Relaxed surfaces of HfMoN (P4/nmm)

Miller indices refer to the conventional cell with roughly a = 3.2 Å, c = 7.8 Å. A slab's termination, or an adsorbate's site, needn't be the most stable one. Unless it was free, the lattice is the bulk crystal's, which may come from another functional.

A (001) slab with OH added as an adsorbate (1 H, 8 Hf, 8 Mo, 8 N and 1 O atoms), relaxed in r2SCAN with the first 12 atoms held:
26
Lattice="6.3564 0 0 0 6.3564 0 0 0 20.7789" pbc="T T F"
N 0.795 0.795 6.231
N 3.973 0.795 6.231
N 0.795 3.973 6.231
N 3.973 3.973 6.231
Hf 2.384 2.384 6.536
Hf 5.562 2.384 6.536
Hf 2.384 5.562 6.536
Hf 5.562 5.562 6.536
Mo 0.795 0.795 8.472
Mo 3.973 0.795 8.472
Mo 0.795 3.973 8.472
Mo 3.973 3.973 8.472
Mo 2.381 2.381 9.798
Mo 5.566 2.379 9.802
Mo 2.381 5.565 9.798
Mo 5.566 5.566 9.802
Hf 3.97 0.795 11.717
Hf 0.796 3.973 11.721
Hf 3.975 3.973 11.702
N 2.385 2.384 12.005
N 5.56 2.384 12.016
N 2.385 5.561 12.005
N 5.56 5.561 12.016
Hf 0.79 0.795 12.251
O 0.82 0.795 14.205
H 0.218 0.795 14.945

A (001) slab (8 Hf, 8 Mo and 8 N atoms), relaxed in r2SCAN with the first 12 atoms held:
24
Lattice="6.3564 0 0 0 6.3564 0 0 0 20.7789" pbc="T T F"
N 0.795 0.795 6.231
N 3.973 0.795 6.231
N 0.795 3.973 6.231
N 3.973 3.973 6.231
Hf 2.384 2.384 6.536
Hf 5.562 2.384 6.536
Hf 2.384 5.562 6.536
Hf 5.562 5.562 6.536
Mo 0.795 0.795 8.472
Mo 3.973 0.795 8.472
Mo 0.795 3.973 8.472
Mo 3.973 3.973 8.472
Mo 2.384 2.384 9.806
Mo 5.561 2.384 9.806
Mo 2.384 5.562 9.806
Mo 5.561 5.562 9.806
Hf 0.794 0.795 11.739
Hf 3.972 0.795 11.737
Hf 0.795 3.973 11.737
Hf 3.973 3.973 11.738
N 2.383 2.384 12.046
N 5.561 2.384 12.046
N 2.383 5.562 12.046
N 5.561 5.562 12.046

A (001) slab with OH added as an adsorbate (1 H, 8 Hf, 8 Mo, 8 N and 1 O atoms), relaxed in HSE06+D4 with the first 12 atoms held:
26
Lattice="6.3564 0 0 0 6.3564 0 0 0 20.7789" pbc="T T F"
N 0.795 0.795 6.231
N 3.973 0.795 6.231
N 0.795 3.973 6.231
N 3.973 3.973 6.231
Hf 2.384 2.384 6.536
Hf 5.562 2.384 6.536
Hf 2.384 5.562 6.536
Hf 5.562 5.562 6.536
Mo 0.795 0.795 8.472
Mo 3.973 0.795 8.472
Mo 0.795 3.973 8.472
Mo 3.973 3.973 8.472
Mo 2.386 2.386 9.757
Mo 5.561 2.385 9.762
Mo 2.386 5.559 9.757
Mo 5.561 5.561 9.762
Hf 3.971 0.795 11.685
Hf 0.796 3.973 11.689
Hf 3.975 3.973 11.662
N 2.385 2.385 11.948
N 2.385 5.56 11.948
N 5.559 2.385 11.961
N 5.559 5.561 11.961
Hf 0.79 0.795 12.166
O 0.828 0.795 14.123
H 0.241 0.795 14.872
